Relaxed structures: amorphous SiO2/HfO2 with an oxide layer of 50% Ge and 50% V

Each slab has the added oxide between SiO2 below and HfO2 above. Learned potentials melted, quenched and relaxed it. DFT then relaxed only its middle, for up to 12 steps.

A slab (Ge4Hf24O114Si24V4), relaxed in r2SCAN:
170
Lattice="10.5 0 0 0 10.5 0 0 0 30" pbc="T T F"
O 5.556 5.339 5.486
O 2.915 6.08 5.513
O 3.831 10.454 5.526
O 4.749 7.971 5.607
O 6.627 9.704 5.629
O 1.243 9.675 5.76
O 7.293 3.114 6.038
Si 4.431 6.442 5.992
O 9.223 9.119 6.028
O 1.045 4.351 6.147
O 0.517 7.113 6.145
Si 5.069 9.499 6.065
Si 2.395 0.167 6.324
O 1.891 1.73 6.378
O 9.864 2.401 6.45
Si 1.555 5.878 6.402
Si 6.113 4.17 6.484
Si 0.204 8.68 6.537
Si 7.862 9.688 6.706
Si 0.844 2.901 6.883
Si 8.362 2.306 7.016
O 4.822 3.277 6.957
O 8.015 0.734 7.195
O 4.457 6.346 7.606
O 5.171 9.845 7.664
O 6.718 4.893 7.823
O 2.683 10.059 7.81
O 7.599 8.615 7.921
O 1.917 5.953 7.984
O 0.293 8.938 8.144
Si 4.509 2.993 8.536
O 8.348 3.036 8.486
O 0.941 3.118 8.496
Si 4.021 10.445 8.646
O 3.85 1.557 8.735
Si 3.371 5.82 8.668
Si 7.117 3.914 9.067
O 3.652 4.265 9.086
O 5.885 2.93 9.386
Si 7.798 8.611 9.526
Si 0.199 8.768 9.714
O 3.422 6.729 9.989
O 7.761 7.084 10.017
O 0.447 7.208 10.005
Si 0.693 3.051 10.105
O 9.197 9.229 10.063
O 4.022 9.836 10.11
O 6.722 9.539 10.285
O 7.515 4.638 10.463
O 1.181 9.759 10.503
O 1.021 4.571 10.555
O 1.7 1.914 10.696
O 9.756 2.638 10.795
Si 0.555 6.02 11.09
Si 8.02 6 11.186
Si 1.407 0.523 11.497
Si 3.299 6.75 11.597
O 7.888 0.958 11.726
O 9.564 5.865 11.683
Si 4.009 9.765 11.727
Si 6.939 10.152 11.78
Si 9.274 1.73 12.076
O 4.219 5.488 12.13
O 1.758 6.494 12.077
O 3.799 8.196 12.106
O 2.758 0.134 12.31
O 5.405 10.392 12.284
O 0.054 0.744 12.379
O 7.248 6.452 12.535
O 7.691 9.064 12.721
O 8.934 2.628 13.384
Si 7.226 7.742 13.536
V 4.161 4.873 13.794
O 5.716 7.982 14.038
O 3.656 3.201 14.215
O 3.197 6.023 14.466
O 5.537 5.244 14.675
O 8.158 7.546 14.868
Ge 8.902 2.79 15.118
O 9.607 4.325 15.479
Hf 4.831 7.079 15.491
O 9.893 1.53 15.842
O 3.358 8.583 15.783
O 7.31 2.545 15.86
Ge 3.17 2.901 15.887
O 6.129 0.153 16.21
O 2.234 4.322 16.229
O 1.07 7.082 16.195
O 2.135 1.536 16.313
V 8.037 7.812 16.647
Hf 0.474 5.08 16.685
O 6.315 7.298 16.692
O 8.984 9.247 16.726
O 4.622 2.71 16.915
V 2.39 7.819 16.915
V 6.439 1.479 16.997
Ge 0.561 1.834 17.102
O 3.545 6.549 17.315
O 8.917 6.497 17.37
O 0.43 3.386 17.875
O 7.732 1.095 18.172
O 0.229 0.704 18.433
O 7.454 8.587 18.411
O 2.23 8.832 18.363
O 0.65 5.899 18.542
O 5.345 1.11 18.697
Hf 8.997 9.912 18.703
Hf 4.275 2.977 19.012
O 5.593 4.65 18.962
O 4.796 8.226 19.06
O 10.061 8.194 19.093
O 2.839 1.483 19.222
Ge 9.408 6.496 19.199
Hf 4.138 6.216 19.314
Hf 3.894 10.07 19.27
O 2.911 4.374 19.435
O 9.07 4.774 19.545
Hf 1.032 4.744 20.179
O 7.87 6.767 20.19
Hf 6.535 8.319 20.21
Hf 1.19 1.086 20.323
Hf 6.72 1.256 20.334
Hf 1.241 8.241 20.309
Hf 7.147 4.751 20.355
O 2.553 6.702 20.368
O 7.808 10.035 20.399
O 7.734 2.879 20.524
O 2.514 9.884 20.651
O 10.482 10.021 20.749
O 5.12 2.718 20.782
O 0.43 2.906 20.759
O 5.456 6.467 20.816
O 5.25 10.061 20.779
O 0.03 6.494 20.855
O 1.235 1.216 22.436
O 6.485 1.216 22.434
O 1.237 4.716 22.439
O 6.486 4.718 22.436
O 1.239 8.211 22.441
O 6.487 8.214 22.437
O 3.959 1.224 22.63
O 9.208 1.215 22.628
O 3.957 4.727 22.632
O 9.209 4.719 22.632
O 3.959 8.222 22.632
O 9.211 8.216 22.632
Hf 5.074 2.975 22.918
Hf 10.324 2.967 22.919
Hf 5.076 6.473 22.921
Hf 10.328 6.468 22.924
Hf 5.074 9.972 22.918
Hf 10.325 9.967 22.919
Hf 2.488 1.222 24.02
Hf 7.736 1.215 24.019
Hf 2.488 4.723 24.024
Hf 7.739 4.717 24.021
Hf 2.491 8.22 24.025
Hf 7.74 8.216 24.021
O 1.192 2.973 24.394
O 3.635 2.974 24.444
O 6.442 2.971 24.392
O 8.884 2.965 24.442
O 1.197 6.467 24.399
O 6.447 6.468 24.395
O 8.889 6.468 24.449
O 1.193 9.972 24.394
O 3.635 9.974 24.443
O 6.441 9.97 24.393
O 8.884 9.966 24.443
O 3.64 6.475 24.451

A slab (Ge4Hf24O114Si24V4), relaxed in r2SCAN:
170
Lattice="10.5 0 0 0 10.5 0 0 0 29" pbc="T T F"
O 7.792 6.409 5.056
O 9.318 0.576 5.169
O 4.4 3.028 5.246
O 6.5 4.325 5.209
O 5.131 6.697 5.164
O 0.735 9.336 5.193
O 9.634 3.344 5.339
O 1.735 3.892 5.431
O 7.236 1.981 5.494
O 10.344 5.91 5.547
O 2.828 7.731 5.453
Si 6.416 5.857 5.63
Si 8.843 1.992 5.829
Si 5.953 2.95 5.81
O 9.013 8.357 5.809
Si 9.833 9.723 5.905
Si 0.259 4.372 5.95
Si 9.035 6.769 6.011
Si 2.049 9.017 6.051
Si 3.193 3.701 6.159
O 2.794 10.474 6.158
Si 3.943 6.858 6.266
O 3.531 5.275 6.64
O 3.059 2.506 7.281
O 6.294 5.914 7.26
O 9.304 1.963 7.398
O 5.747 2.725 7.399
Si 2.815 0.906 7.511
O 4.352 7.884 7.502
O 1.593 8.544 7.533
O 9.842 10.011 7.506
O 0.318 4.396 7.577
O 8.743 6.346 7.584
Si 10.226 0.905 8.232
O 1.346 0.961 8.202
O 3.918 0.04 8.396
Si 7.461 5.685 8.362
O 7.516 4.09 8.679
Si 4.355 8.977 8.712
Si 6.12 3.204 8.894
O 1.484 6.195 8.942
Si 1.742 7.815 8.985
Si 0.425 4.957 9.092
O 5.842 9.014 9.363
O 7.008 6.692 9.55
O 3.19 8.274 9.626
O 9.975 1.155 9.799
O 6.041 1.862 9.809
O 5.219 4.258 9.781
O 0.834 3.603 9.906
O 9.597 5.469 9.986
O 0.703 8.365 10.088
Si 6.672 8.03 10.386
Si 10.498 2.417 10.681
O 3.592 1.97 11.124
O 8.06 8.523 11.088
Si 5.217 1.751 11.23
O 9.082 2.994 11.23
Ge 8.747 4.684 11.345
Si 5.593 4.497 11.381
O 7.079 5.115 11.487
Ge 1.18 8.002 11.734
O 5.665 7.971 11.68
O 1.009 1.982 11.85
O 5.595 0.341 11.883
O 2.084 6.493 11.874
O 5.681 3.039 12.108
O 4.506 5.452 12.054
Si 2.518 2.339 12.318
O 1.706 9.547 12.348
O 10.196 7.633 12.504
Si 8.761 8.352 12.567
O 2.58 3.913 12.787
Si 3.045 5.508 12.775
Ge 5.517 9.349 12.752
O 9.214 4.995 12.991
O 8.937 9.888 13.138
O 2.827 1.205 13.469
O 3.948 9.135 13.473
O 7.992 7.361 13.602
Si 2.596 10.105 13.588
O 6.559 9.332 14.129
O 3.177 6.246 14.222
O 7.307 1.226 14.512
V 8.528 5.265 14.582
V 8.338 0.054 14.661
O 6.9 5.459 14.734
O 0.32 5.61 14.802
O 2.19 9.569 15.033
O 9.776 0.999 15.292
Hf 6.979 7.71 15.385
Hf 3.149 7.809 15.432
O 8.884 3.754 15.468
O 1.082 3.054 15.837
O 8.775 6.532 15.904
O 5.047 8.143 15.961
O 8.246 9.216 15.973
V 10.057 2.537 16.052
V 0.073 6.387 16.196
O 1.221 7.687 16.164
O 0.43 5.21 17.417
O 3.193 7.336 17.609
O 6.876 7.385 17.611
O 2.857 1.942 17.738
O 7.021 2.142 17.781
O 10.094 2.406 17.791
O 3.16 9.786 17.787
O 10.199 10.075 17.781
O 10.033 7.555 17.926
O 6.574 9.883 17.881
Hf 1.73 3.476 18.075
O 3.317 4.63 18.108
Hf 4.885 8.72 18.076
Hf 1.345 8.869 18.102
Hf 8.451 8.975 18.112
Ge 7.529 3.503 18.715
O 8.559 4.99 18.886
O 6.124 4.522 18.979
Hf 6.506 0.846 19.342
Hf 3.209 0.862 19.314
Hf 10.207 0.953 19.345
Hf 3.039 6.111 19.272
Hf 10.228 6.098 19.338
Hf 6.794 6.31 19.324
O 4.937 7.256 19.64
O 4.851 10.056 19.616
O 1.381 10.254 19.601
O 8.43 10.361 19.577
O 1.343 4.959 19.686
O 1.434 7.523 19.689
O 4.908 2.074 19.848
O 1.366 2.293 19.801
O 8.418 7.516 19.819
O 8.364 2.426 19.884
O 3.157 1.083 21.472
O 6.658 1.083 21.474
O 10.16 1.081 21.472
O 3.16 6.334 21.464
O 6.662 6.334 21.466
O 10.16 6.333 21.464
O 3.157 3.608 21.659
O 6.659 3.61 21.662
O 10.16 3.608 21.662
O 3.165 8.861 21.661
O 6.663 8.863 21.658
O 10.159 8.86 21.662
Hf 1.412 7.745 21.945
Hf 4.913 7.745 21.945
Hf 8.41 7.745 21.948
Hf 1.408 2.491 21.954
Hf 4.907 2.494 21.951
Hf 8.408 2.494 21.953
Hf 3.159 5.081 23.047
Hf 6.66 5.082 23.049
Hf 10.161 5.081 23.049
Hf 3.162 10.329 23.055
Hf 6.662 10.329 23.055
Hf 10.16 10.329 23.056
O 1.408 1.122 23.43
O 4.905 1.126 23.428
O 8.412 1.124 23.428
O 1.409 6.374 23.417
O 4.91 6.377 23.419
O 8.413 6.375 23.421
O 1.41 3.932 23.479
O 4.908 3.936 23.473
O 8.409 3.934 23.477
O 1.413 9.18 23.475
O 4.915 9.182 23.477
O 8.408 9.181 23.48

A slab (Ge4Hf24O114Si24V4), relaxed in r2SCAN:
170
Lattice="10.5 0 0 0 10.5 0 0 0 30" pbc="T T F"
O 3.676 7.601 5.46
O 3.082 10.198 5.594
O 5.307 5.463 5.675
O 2.122 2.226 5.757
O 2.661 4.949 5.75
O 0.123 4.007 5.952
O 5.762 9.239 5.967
Si 3.829 6.07 6.057
Si 4.127 9.036 6.139
O 0.396 0.261 6.185
O 7.866 4.524 6.209
O 7.292 7.121 6.2
Si 1.979 0.696 6.333
O 8.884 2.026 6.31
Si 1.704 3.715 6.313
O 8.358 9.813 6.264
Si 9.169 3.607 6.634
Si 6.698 5.622 6.556
Si 7.172 8.71 6.633
Si 9.377 0.523 6.762
O 3.804 6.419 7.64
O 4.008 9.13 7.756
O 2.336 0.606 7.927
O 1.901 3.538 7.916
O 6.119 5.39 8.108
O 9.402 3.874 8.219
O 7.287 8.563 8.267
O 9.405 0.626 8.389
O 8.967 6.445 8.503
Si 4.685 5.792 8.831
Si 3.455 10.267 8.751
Si 9.754 5.168 9.124
O 0.86 5.498 9.176
Si 8.414 7.812 9.177
O 4.608 0.813 9.274
Si 2.052 4.366 9.3
O 3.644 4.719 9.451
O 7.209 0.158 9.744
Si 8.82 0.052 9.758
O 9.34 8.992 9.757
O 5.071 6.816 10.031
O 2.671 9.695 10.086
Si 5.876 0.858 10.294
O 7.644 7.149 10.438
O 6.284 2.37 10.643
O 9.305 4.812 10.619
O 1.779 3.584 10.699
O 9.355 0.891 11.007
Si 6.312 6.503 11.048
O 6.242 4.892 11.247
O 1.4 1.062 11.55
Si 1.984 10.034 11.523
O 5.422 0.009 11.609
Si 5.857 3.416 11.8
O 0.633 9.148 11.933
O 4.282 3.157 12.009
Si 10.401 1.474 12.095
Ge 2.707 3.852 12.176
Si 9.689 4.612 12.176
O 9.994 3.006 12.399
O 6.241 7.242 12.471
O 2.896 5.496 12.656
O 0.351 5.586 12.68
O 3.067 9.718 12.705
O 8.489 8.712 12.907
O 8.403 5.13 13.021
O 6.717 3.056 13.165
V 4.738 10.223 13.183
V 10.085 9.265 13.393
O 10.236 0.535 13.454
O 1.916 2.905 13.505
Si 7.083 8.086 13.55
O 4.688 1.118 13.913
Hf 1.648 6.43 13.966
O 5.997 9.218 13.95
Ge 7.205 4.475 14.08
O 5.675 5.298 14.109
O 0.515 8.175 14.271
O 3.517 6.732 14.79
O 7.565 7.242 14.838
O 3.631 4.047 15.144
Si 4.449 5.473 15.127
V 2.022 3.496 15.161
O 1.16 4.958 15.233
O 9.098 9.647 15.367
O 7.941 4.785 15.661
O 6.684 0.335 15.787
O 3.919 9.943 15.753
Si 8.12 6.365 16.096
Ge 5.102 0.539 16.527
O 1.611 2.561 16.501
V 8.178 10.375 16.522
O 4.997 5.48 16.638
O 2.037 7.571 16.748
O 4.714 2.176 16.813
O 9.453 6.84 16.829
Ge 3.389 8.641 16.81
O 8.832 1.36 17.056
O 7.119 6.729 17.374
O 4.923 7.997 17.36
Si 5.526 6.56 17.681
O 7.695 9.421 17.957
O 5.34 0.206 18.285
O 2.825 9.41 18.299
O 10.176 3.83 18.408
O 10.354 9.101 18.413
O 3.439 3.85 18.487
Hf 1.601 2.915 18.592
Hf 8.809 7.726 18.622
O 6.844 3.178 18.717
Hf 8.799 2.418 18.78
O 1.532 5.533 18.846
Hf 1.559 7.678 18.78
Hf 4.831 2.377 18.868
O 0.223 1.475 19.229
O 5.408 5.936 19.165
O 2.944 1.489 19.262
O 8.286 5.973 19.572
O 10.395 7.087 19.799
O 3.15 7.15 19.823
O 8.351 0.897 19.983
Hf 10.293 5.11 20.007
Hf 3.299 5.219 19.993
Hf 3.534 10.201 20.028
Hf 6.67 10.203 19.959
Hf 10.2 10.237 20.032
Hf 6.845 4.7 20.077
O 8.453 8.909 20.438
O 5.236 1.092 20.459
O 8.657 3.678 20.55
O 1.541 3.825 20.538
O 4.988 3.84 20.546
O 5.143 8.978 20.513
O 1.567 9.326 20.497
O 3.315 4.957 22.175
O 6.817 4.96 22.176
O 10.306 4.958 22.178
O 3.313 10.205 22.17
O 6.813 10.208 22.165
O 10.304 10.207 22.167
O 3.317 2.428 22.363
O 6.814 2.431 22.369
O 10.312 2.431 22.366
O 3.316 7.678 22.366
O 6.819 7.677 22.369
O 10.315 7.677 22.366
Hf 5.068 8.792 22.65
Hf 1.566 3.545 22.655
Hf 5.066 3.544 22.657
Hf 8.564 3.548 22.66
Hf 1.565 8.793 22.651
Hf 8.566 8.794 22.65
Hf 3.315 0.955 23.753
Hf 6.814 0.954 23.753
Hf 10.312 0.957 23.752
Hf 3.316 6.207 23.758
Hf 6.817 6.207 23.763
Hf 10.315 6.208 23.762
O 1.567 4.91 24.13
O 5.066 4.91 24.132
O 8.563 4.911 24.14
O 1.558 10.16 24.123
O 5.067 10.158 24.123
O 8.56 10.161 24.124
O 1.566 2.101 24.175
O 5.063 2.1 24.182
O 8.563 2.103 24.183
O 1.566 7.353 24.181
O 5.066 7.352 24.18
O 8.568 7.356 24.185

A slab (Ge4Hf24O114Si24V4), relaxed in r2SCAN:
170
Lattice="10.5 0 0 0 10.5 0 0 0 30" pbc="T T F"
O 2.317 4.683 5.341
O 4.77 3.497 5.534
O 10.159 4.002 5.503
O 4.715 6.122 5.612
O 7.372 3.883 5.893
Si 3.841 4.795 5.933
O 1.594 2.268 6.115
Si 1.159 3.825 6.129
O 6.919 7.622 6.145
O 6.469 1.469 6.367
Si 6.066 3.047 6.417
O 2.811 0.039 6.487
Si 8.874 3.632 6.455
O 8.157 9.908 6.488
Si 5.41 7.195 6.621
O 8.982 2.022 6.748
O 4.389 8.449 6.689
O 9.612 7.793 6.902
Si 7.846 0.887 7.044
Si 8.081 8.376 7.029
Si 2.26 1.358 7.263
Si 3.17 9.232 7.38
O 3.602 4.779 7.532
O 1.856 8.238 7.547
O 1.033 4.197 7.716
O 8.996 4.578 7.777
O 5.712 3.369 7.989
Si 0.318 7.854 8.023
O 3.384 2.216 8.076
O 5.585 6.609 8.136
O 1.217 0.791 8.366
Si 4.162 3.597 8.475
O 7.768 0.681 8.629
Si 10.361 4.846 8.63
O 7.567 8.204 8.588
O 0.245 6.421 8.796
O 3.718 9.927 8.757
O 10.392 9.069 8.999
Si 0.919 10.298 9.643
Si 5.259 6.928 9.738
O 3.65 3.614 10.01
Si 6.746 0.604 10.057
O 10.235 4.175 10.089
Si 7.942 7.559 10.073
O 8.492 6.035 10.166
O 3.986 7.85 10.169
Si 3.862 9.47 10.226
O 6.158 2.072 10.527
O 5.064 5.534 10.468
O 5.377 10.158 10.451
O 6.443 7.578 10.625
O 2.247 9.784 10.574
O 0.113 0.705 10.716
Si 9.433 5.128 11.143
O 8.903 8.299 11.131
O 7.786 0.227 11.224
Si 4.018 4.605 11.221
O 2.695 5.349 11.764
O 0.086 5.92 11.955
O 8.478 4.309 12.137
Ge 5.644 2.327 12.203
Si 0.21 0.896 12.328
Ge 8.504 9.538 12.268
O 4.793 3.834 12.399
Si 1.551 6.126 12.571
O 1.752 0.886 12.789
O 4.427 1.201 12.802
O 9.866 2.209 12.81
O 1.859 7.748 12.8
O 9.965 10.128 12.998
O 7.117 2.273 13.152
Si 8.54 3.078 13.2
O 7.534 9.104 13.602
Si 3.07 1.09 13.694
O 1.51 5.817 14.19
O 2.721 2.411 14.557
V 1.566 7.552 14.572
O 8.622 3.676 14.699
O 3.319 10.376 14.723
O 0.149 8.115 15.012
O 5.382 8.762 15.349
Hf 7.333 9.131 15.534
O 4.202 4.048 15.622
O 2.861 8.03 15.712
Si 3.922 9.253 15.715
O 0.662 3.867 15.782
Ge 1.783 2.579 15.986
O 0.729 1.153 16.17
Ge 9.489 3.857 16.218
O 7.676 7.428 16.307
O 9.067 9.933 16.523
O 6.421 0.222 16.66
O 6.063 5.198 17.024
V 4.456 4.575 17.099
O 9.294 5.303 17.153
V 10.432 0.057 17.277
O 8.926 2.61 17.309
O 3.331 5.852 17.342
O 3.959 9.854 17.278
O 2.66 2.86 17.453
Hf 7.618 6.147 17.724
O 1.127 9.476 17.701
V 5.448 0.482 17.969
O 4.876 2.006 17.969
O 9.947 0.715 18.858
O 6.916 0.863 19.142
Hf 8.414 2.28 19.149
Hf 2.826 9.285 19.084
O 7.394 4.095 19.219
O 7.153 7.455 19.16
O 1.573 7.577 19.216
O 2.173 0.764 19.323
O 4.394 4.475 19.302
Hf 2.857 6.003 19.286
Hf 3.054 2.638 19.411
O 1.688 4.267 19.363
O 4.766 10.154 19.589
O 4.146 7.585 19.665
O 9.955 2.604 20.47
Hf 6.007 4.032 20.615
Hf 5.947 7.741 20.596
Hf 0.604 0.681 20.661
O 4.715 2.353 20.666
O 10.029 5.966 20.682
O 10.131 9.447 20.837
Hf 5.92 0.731 20.929
Hf 0.516 4.283 20.977
Hf 0.514 7.713 20.952
O 2.159 9.399 21.092
O 7.264 2.369 21.169
O 1.932 2.469 21.209
O 2.099 5.945 21.242
O 6.337 5.898 21.259
O 6.837 9.436 21.271
O 3.879 0.682 22.781
O 9.13 0.675 22.789
O 3.877 4.184 22.785
O 9.128 4.181 22.789
O 3.873 7.691 22.783
O 9.125 7.68 22.788
O 1.353 0.683 22.976
O 6.605 0.682 22.982
O 1.352 4.184 22.977
O 6.604 4.182 22.983
O 1.348 7.684 22.977
O 6.6 7.682 22.98
Hf 2.47 2.433 23.266
Hf 7.72 2.431 23.275
Hf 2.466 5.936 23.268
Hf 7.716 5.934 23.273
Hf 2.469 9.434 23.265
Hf 7.718 9.432 23.273
Hf 5.132 0.681 24.367
Hf 10.387 0.679 24.369
Hf 5.132 4.181 24.369
Hf 10.384 4.181 24.37
Hf 5.129 7.683 24.368
Hf 10.382 7.682 24.369
O 3.841 2.434 24.738
O 9.093 2.434 24.744
O 3.837 5.938 24.739
O 9.091 5.934 24.743
O 3.84 9.438 24.739
O 9.091 9.431 24.745
O 1.033 2.431 24.79
O 6.281 2.431 24.795
O 1.031 5.933 24.792
O 6.278 5.933 24.796
O 1.033 9.432 24.792
O 6.28 9.43 24.795

A slab (Ge4Hf24O114Si24V4), relaxed in r2SCAN:
170
Lattice="10.5 0 0 0 10.5 0 0 0 30" pbc="T T F"
O 1.498 8.148 5.369
O 4.139 8.991 5.499
O 9.318 9.075 5.471
O 6.758 9.815 5.738
O 3.448 6.298 5.789
Si 2.994 7.885 5.972
Si 0.307 8.926 6.16
O 0.81 10.486 6.263
Si 5.265 9.789 6.425
Si 8.231 9.89 6.397
O 5.073 0.924 6.599
O 8.931 0.849 6.788
O 4.364 3.748 6.83
O 0.397 2.699 7.041
Si 3.603 5.219 7.05
Si 0.012 1.104 7.152
Si 4.455 2.186 7.436
O 2.082 4.79 7.48
O 2.952 1.601 7.635
O 2.825 8.132 7.58
O 10.45 8.149 7.578
O 5.263 8.869 7.802
O 8.076 9.159 7.83
Si 1.056 3.74 8.15
O 4.382 6.175 8.157
O 8.307 6.559 8.249
Si 4.171 7.804 8.438
Si 9.045 8.014 8.408
O 0.596 0.721 8.65
O 5.297 2.321 8.835
Si 2.056 1.378 8.968
O 6.665 4.502 8.95
O 10.365 4.466 8.956
O 1.798 2.939 9.355
Si 7.611 5.74 9.471
Si 6.29 3.16 9.729
O 7.494 2.087 9.784
O 9.561 8.068 9.944
O 4.133 8.195 10.001
O 2.652 0.707 10.308
O 6.739 6.785 10.355
Si 10.041 4.363 10.547
O 8.686 5.245 10.592
O 5.896 10.149 10.625
O 8.72 10.36 10.575
Ge 7.257 0.712 10.834
O 5.66 3.535 11.155
Si 4.848 9.026 11.215
Si 9.26 8.991 11.225
O 9.623 2.967 11.264
O 0.842 4.949 11.301
Si 2.985 0.674 11.919
Si 6.931 7.205 11.921
O 3.398 4.503 12.048
O 8.149 8.252 12.13
O 3.763 9.783 12.114
O 5.565 7.995 12.237
O -0.001 9.377 12.175
O 7.407 1.573 12.346
O 3.915 1.937 12.313
Si 4.577 3.417 12.349
Si 1.887 4.786 12.518
Si 8.804 2.409 12.567
O 1.732 0.602 12.939
O 7.188 5.951 12.886
O 9.764 1.316 13.227
Si 0.249 0.061 13.267
O 1.78 6.135 13.42
O 1.401 3.608 13.541
O 8.409 3.629 13.537
O 5.39 3.799 13.711
O 9.711 5.838 13.766
Si 8.23 5.194 13.859
Si 0.609 6.099 14.532
O 10.315 9.882 14.717
O 3.432 3.028 15.251
V 1.669 3.25 15.292
Ge 4.804 4.153 15.33
O 0.766 1.973 15.397
O 7.65 5.409 15.351
O 4.147 5.776 15.521
O 0.556 7.355 15.489
O 0.93 4.956 15.765
O 7.586 9.281 15.945
O 3.054 0.345 16.119
V 9.248 9.85 16.099
O 5.865 4.079 16.726
O 9.178 0.885 16.834
O 8.758 3.712 16.994
V 7.788 5.214 17.11
Hf 4.372 6.696 17.229
O 4.872 8.727 17.247
O 9.846 8.781 17.229
Hf 0.673 6.582 17.332
O 6.526 6.851 17.322
Ge 6.585 8.658 17.319
V 3.355 1.261 17.366
O 4.994 1.746 17.413
O 2.188 2.696 17.363
O 9.03 6.266 17.52
O 2.49 7.455 17.613
Ge 8.942 2.276 17.969
O 4.171 5.26 18.644
O 7.395 1.915 18.675
O 0.703 5.007 18.698
O 7.41 9.394 18.724
O 3.219 0.09 18.817
Hf 5.57 3.223 18.772
O 7.125 4.729 18.787
O 10.403 2.288 18.938
O 0.431 7.48 19.224
O 0.311 10.001 19.219
Hf 1.76 3.317 19.274
Hf 9.225 8.671 19.349
Hf 2.089 8.884 19.331
O 3.689 2.756 19.46
O 5.661 1.907 20.423
O 5.703 6.993 20.354
O 8.8 7.032 20.391
O 2.719 7.356 20.381
Hf 7.15 0.604 20.5
Hf 3.8 0.941 20.644
Hf 7.216 5.737 20.582
Hf 0.134 5.811 20.552
Hf 4.045 5.951 20.575
Hf 0.023 0.904 20.661
O 1.774 1.911 20.739
O 8.777 1.708 20.91
O 1.937 4.682 20.941
O 5.568 4.479 21
O 9.113 4.627 21.008
O 8.967 9.724 21.002
O 5.417 10.029 21.039
O 2.165 9.866 21.07
O 0.265 0.487 22.678
O 3.749 0.479 22.673
O 7.269 0.481 22.678
O 0.266 5.736 22.673
O 3.766 5.732 22.676
O 7.247 5.735 22.678
O 0.26 3.213 22.875
O 3.759 3.203 22.859
O 7.254 3.209 22.865
O 0.265 8.459 22.865
O 3.763 8.455 22.867
O 7.266 8.459 22.875
Hf 2.012 4.326 23.157
Hf 5.504 4.329 23.16
Hf 9.007 4.324 23.158
Hf 2.013 9.577 23.159
Hf 5.512 9.57 23.157
Hf 9.016 9.578 23.164
Hf 0.261 1.74 24.262
Hf 3.756 1.739 24.254
Hf 7.257 1.742 24.256
Hf 0.264 6.992 24.256
Hf 3.762 6.989 24.26
Hf 7.261 6.988 24.262
O 2.008 0.448 24.634
O 5.507 0.448 24.62
O 9.014 0.45 24.636
O 2.014 5.699 24.628
O 5.507 5.697 24.639
O 9.009 5.699 24.624
O 2.014 2.891 24.685
O 5.504 2.889 24.685
O 9.003 2.889 24.684
O 2.012 8.141 24.686
O 5.511 8.139 24.687
O 9.017 8.139 24.688
